Relaxed surfaces of GeLiRhO4 (Imma)

Miller indices refer to the conventional cell with roughly a = 5.8 Å, b = 6.0 Å, c = 8.2 Å. A slab's termination, or an adsorbate's site, needn't be the most stable one. Unless it was free, the lattice is the bulk crystal's, which may come from another functional.

A (101) slab (12 Ge, 12 Li, 48 O and 12 Rh atoms), relaxed in r2SCAN:
84
Lattice="6.0473 0 0 0 10.1443 0 0 0 28.5589" pbc="T T F"
Ge 4.536 0.893 7.125
Li 1.512 2.476 8.09
Li 4.536 7.603 8.058
O 4.536 9.524 8.285
O 3.243 1.687 8.373
O 5.828 1.687 8.373
O 4.536 4.133 8.551
O 1.512 4.302 8.642
O 0.075 6.784 8.595
O 2.949 6.784 8.595
O 1.512 9.207 8.574
Ge 4.536 2.542 9.531
Rh 0.024 5.074 9.521
Rh 3 5.074 9.521
Ge 1.512 7.563 9.453
Rh 0 10.129 9.54
Rh 3.024 10.129 9.54
O 4.536 0.948 10.527
O 1.512 5.99 10.554
O 1.512 0.601 10.749
O 3.24 3.381 10.708
O 5.831 3.381 10.708
O 0.211 8.498 10.731
O 2.812 8.498 10.731
O 4.536 5.657 10.765
Li 1.512 2.479 11.35
Li 4.536 7.576 11.299
Ge 4.536 4.161 11.905
Ge 1.512 9.228 11.895
Li 4.536 0.775 12.485
Li 1.512 5.861 12.501
O 4.536 2.671 13.054
O 3.241 4.939 13.116
O 5.83 4.939 13.116
O 1.512 7.744 13.057
O 0.219 10.023 13.133
O 2.805 10.023 13.133
O 1.512 2.326 13.295
O 4.536 7.402 13.282
Ge 1.512 0.724 14.282
Rh 0 3.266 14.279
Rh 3.024 3.266 14.279
Ge 4.536 5.807 14.277
Rh 0 8.338 14.279
Rh 3.024 8.338 14.279
O 4.536 4.206 15.264
O 1.512 9.274 15.277
O 0.218 1.593 15.443
O 2.806 1.593 15.443
O 3.243 6.653 15.426
O 5.828 6.653 15.426
O 1.512 3.861 15.505
O 4.536 8.932 15.502
Li 4.536 0.671 16.057
Li 1.512 5.756 16.074
Ge 1.512 2.371 16.654
Ge 4.536 7.449 16.664
Li 4.536 4.053 17.209
Li 1.512 9.101 17.259
O 1.512 0.875 17.794
O 4.536 5.931 17.81
O 3.235 8.178 17.828
O 5.836 8.178 17.828
O 0.216 3.151 17.851
O 2.807 3.151 17.851
O 4.536 0.542 18.005
O 1.512 5.584 18.032
Rh 3.047 1.458 19.037
Rh 6.024 1.458 19.037
Ge 1.512 3.989 19.028
Rh 0 6.547 19.019
Rh 3.024 6.547 19.019
Ge 4.536 9.113 19.106
O 4.536 2.23 19.917
O 1.512 2.399 20.008
O 4.536 7.469 19.985
O 3.098 9.892 19.964
O 5.973 9.892 19.964
O 0.22 4.844 20.186
O 2.804 4.844 20.186
O 1.512 7.153 20.274
Li 4.536 4.056 20.469
Li 1.512 9.073 20.501
Ge 1.512 5.639 21.434

A (101) slab (6 Ge, 6 Li, 24 O and 6 Rh atoms), relaxed in r2SCAN with the first 14 atoms held:
42
Lattice="5.905 0 0 -2.8085 5.1944 0 0 0 27.9766" pbc="T T F"
Ge 1.55 0.836 11.91
Li 1.646 4.299 12.492
O 2.833 0.071 13.048
O 0.219 0.119 13.122
O 1.548 2.348 13.122
O -1.224 2.49 13.29
Ge 0.147 1.672 14.279
Rh 3.1 1.672 14.279
Rh -1.257 4.27 14.279
O 1.518 0.855 15.269
O 4.652 0.997 15.437
O 0.076 3.226 15.437
O 3.367 3.273 15.51
Li 1.745 4.24 16.067
Ge 1.54 4.362 7.124
Li 4.482 2.608 8.124
O 2.849 3.582 8.274
O 4.344 0.683 8.375
O 0.205 3.645 8.375
O 1.592 0.811 8.559
Ge 2.953 0 9.538
Rh 1.557 2.587 9.528
Rh -2.795 5.191 9.528
O 1.514 4.378 10.52
O 2.885 1.56 10.697
O -1.26 4.512 10.697
O 0.269 1.6 10.756
Li -1.355 2.568 11.36
Ge -1.264 2.514 16.673
Li 1.665 0.768 17.271
O 0.033 1.741 17.815
O 3.338 1.787 17.828
O -1.245 4.005 17.828
O 1.852 4.176 18.005
Rh 4.622 0.73 19.035
Rh 0.295 3.379 19.035
Ge 3.207 3.368 19.108
O 0.395 5.045 19.91
O -1.294 2.531 20.009
O 1.79 2.542 19.961
O -2.645 5.008 19.961
Li 1.625 0.791 20.554

A (100) slab (8 Ge, 8 Li, 32 O and 8 Rh atoms), relaxed in r2SCAN:
56
Lattice="6.0473 0 0 0 8.3532 0 0 0 25.8518" pbc="T T F"
Ge 4.536 2.14 7.095
O 4.536 4.014 7.244
O 1.512 4.068 7.455
O 3.241 2.132 8.613
O 5.83 2.132 8.613
Rh 0.037 4.213 8.581
Rh 2.987 4.213 8.581
O 0.081 6.139 8.819
O 2.943 6.139 8.819
Li 1.512 1.245 8.861
Li 4.536 7.096 8.873
O 4.536 3.989 9.93
Ge 4.536 2.106 10.034
O 1.512 4.356 9.969
Ge 1.512 6.275 9.989
O 4.536 0.225 10.12
O 1.512 8.153 10.12
Rh 0.001 0.017 11.482
Rh 3.022 0.017 11.482
O 3.243 2.063 11.458
O 5.828 2.063 11.458
Li 1.512 3.162 11.533
Li 4.536 5.249 11.476
O 0.222 6.342 11.534
O 2.801 6.342 11.534
O 4.536 0.234 12.82
O 1.512 8.185 12.835
Ge 4.536 2.118 12.926
Ge 1.512 6.294 12.926
O 4.536 4.008 13.017
O 1.512 4.411 13.032
O 3.246 2.165 14.318
O 5.825 2.165 14.318
Li 4.536 7.338 14.319
Li 1.512 1.073 14.376
Rh 3.025 4.194 14.37
Rh 6.046 4.194 14.37
O 0.22 6.24 14.394
O 2.804 6.24 14.394
O 4.536 3.976 15.732
O 1.512 4.402 15.732
Ge 1.512 6.283 15.818
O 4.536 0.179 15.883
Ge 4.536 2.099 15.862
O 1.512 8.165 15.922
O 3.105 1.962 17.033
O 5.966 1.962 17.033
Li 1.512 2.919 16.979
Li 4.536 5.421 16.991
O 0.218 6.308 17.239
O 2.806 6.308 17.239
Rh 3.06 0.036 17.271
Rh 6.011 0.036 17.271
O 4.536 8.245 18.397
O 1.512 8.191 18.607
Ge 1.512 6.317 18.756

A (110) slab (12 Ge, 12 Li, 48 O and 12 Rh atoms), relaxed in r2SCAN:
84
Lattice="8.3532 0 0 0 8.3487 0 0 0 26.8478" pbc="T T F"
Li 3.859 2.48 7.848
O 3.9 0.041 8.122
O 8.079 4.148 8.085
O 2.185 6.531 8.145
Rh 8.318 2.18 8.226
O 6.289 2.363 8.178
O 4.435 4.302 8.249
Rh 4.165 6.376 8.235
O 0.271 0.149 8.286
O 2.038 1.987 8.386
Ge 6.329 4.171 8.427
O 6.203 6.113 8.411
Ge 2.114 8.296 8.425
Li 0.967 5.299 9.013
Li 5.333 0.934 9.178
O 0.17 2.021 10.17
O 4.35 6.205 10.178
Rh 8.339 0.001 10.309
O 2.024 0.172 10.288
Ge 2.077 2.112 10.283
O 3.957 2.167 10.338
Rh 4.148 4.191 10.306
O 6.194 4.33 10.295
Ge 6.28 6.273 10.274
O 2.105 4.026 10.432
O 8.147 6.331 10.383
O 6.3 8.182 10.44
Li 7.285 3.068 11.375
Li 3.106 7.244 11.37
O 2.098 2.158 12.22
O 6.269 6.326 12.227
O 3.925 4.021 12.313
O 8.1 8.185 12.332
Rh 4.147 1.991 12.371
Ge 2.046 4.081 12.37
Rh 8.314 6.159 12.392
Ge 6.228 8.244 12.379
O 4.355 8.316 12.43
O 6.181 1.826 12.532
O 0.172 4.132 12.458
O 1.997 6.005 12.532
Li 1.005 0.885 13.426
Li 5.181 5.068 13.422
O 2.005 4.126 14.315
O 6.174 8.297 14.316
O 4.349 1.821 14.39
O 0.178 5.985 14.417
Ge 6.223 1.871 14.478
O 8.102 1.932 14.534
Rh 8.324 3.961 14.477
Ge 2.052 6.057 14.469
O 3.923 6.116 14.515
Rh 4.138 8.142 14.456
O 6.274 3.794 14.628
O 2.093 7.975 14.621
Li 3.108 2.885 15.472
Li 7.282 7.057 15.478
O 6.281 1.926 16.415
O 2.123 6.119 16.408
Rh 8.324 1.761 16.542
O 8.134 3.786 16.51
Rh 4.163 5.951 16.539
O 3.97 7.97 16.464
O 2.018 1.622 16.552
Ge 6.254 3.84 16.565
O 6.2 5.78 16.56
Ge 2.103 8.028 16.574
O 4.346 3.931 16.678
O 0.173 8.096 16.669
Li 1.156 5.018 17.67
Li 5.144 0.653 17.835
Ge 2.152 1.782 18.421
Ge 6.29 6.005 18.423
O 2.027 8.188 18.437
O 6.215 3.965 18.462
O 0.258 1.65 18.598
Rh 4.142 3.773 18.621
O 4.447 5.803 18.562
Rh 8.341 7.925 18.613
O 2.112 3.589 18.67
O 8.077 5.911 18.726
O 6.362 7.77 18.703
O 3.902 1.805 18.763
Li 8.036 3.473 19

A (103) slab (10 Ge, 10 Li, 40 O and 10 Rh atoms), relaxed in r2SCAN with the first 28 atoms held:
70
Lattice="6.0473 0 0 -3.0237 9.591 0 0 0 27.6511" pbc="T T F"
O 4.536 4.06 11.405
O -0.214 8.703 11.512
O 3.238 8.703 11.512
O 1.512 3.875 11.787
Li 4.536 2.144 11.854
Ge 1.512 0.386 12.183
Rh 0 5.181 12.183
Rh 3.024 5.181 12.183
Li 1.512 8.219 12.512
O -1.512 6.488 12.579
O 0.214 1.66 12.854
O 2.809 1.66 12.854
O 1.512 6.303 12.962
Ge 1.512 2.977 13.436
O -1.512 9.241 13.911
O 0.214 4.293 14.019
O 2.809 4.293 14.019
O 1.512 9.056 14.294
Li -1.512 7.325 14.36
Rh 0 0.772 14.69
Rh 3.024 0.772 14.69
Ge 1.512 5.567 14.69
Li 4.536 3.81 15.019
O 1.512 2.078 15.086
O 0.214 6.842 15.36
O 2.809 6.842 15.36
O 4.536 1.893 15.468
Ge 1.512 8.158 15.943
Ge 1.512 9.383 7.124
O -0.255 1.061 7.885
O 3.279 1.061 7.885
Ge 4.536 2.26 8.617
O -0.28 3.625 8.928
O 3.304 3.625 8.928
O 1.512 8.504 8.874
O -1.512 8.327 9.275
Li 1.512 6.711 9.538
Rh 0.004 0.033 9.681
Rh 3.02 0.033 9.681
Ge 4.536 4.705 9.728
Li 1.512 3.064 9.811
O 4.536 1.318 10.184
O -0.236 6.061 10.293
O 3.26 6.061 10.293
O 1.512 1.147 10.47
Ge -1.512 7.406 10.899
O 1.512 4.819 16.414
O 0.219 9.463 16.519
O 2.805 9.463 16.519
O 4.536 4.639 16.818
Li 1.512 2.909 16.889
Ge 4.536 1.155 17.202
Rh -0.027 5.95 17.22
Rh 3.051 5.95 17.22
Li -1.512 9.033 17.517
O -1.512 7.078 17.647
O 1.512 7.255 17.596
O -0.207 2.363 17.877
O 3.23 2.363 17.877
Ge 4.536 3.911 18.612
O 4.536 0.393 18.925
O -0.067 4.964 18.925
O 3.091 4.964 18.925
Li 1.512 8.182 19.155
O 1.512 0.365 19.267
Rh 0.039 1.571 19.655
Rh 2.984 1.571 19.655
Li 1.512 4.385 19.728
O 4.536 2.837 20.098
O 1.512 2.606 20.344
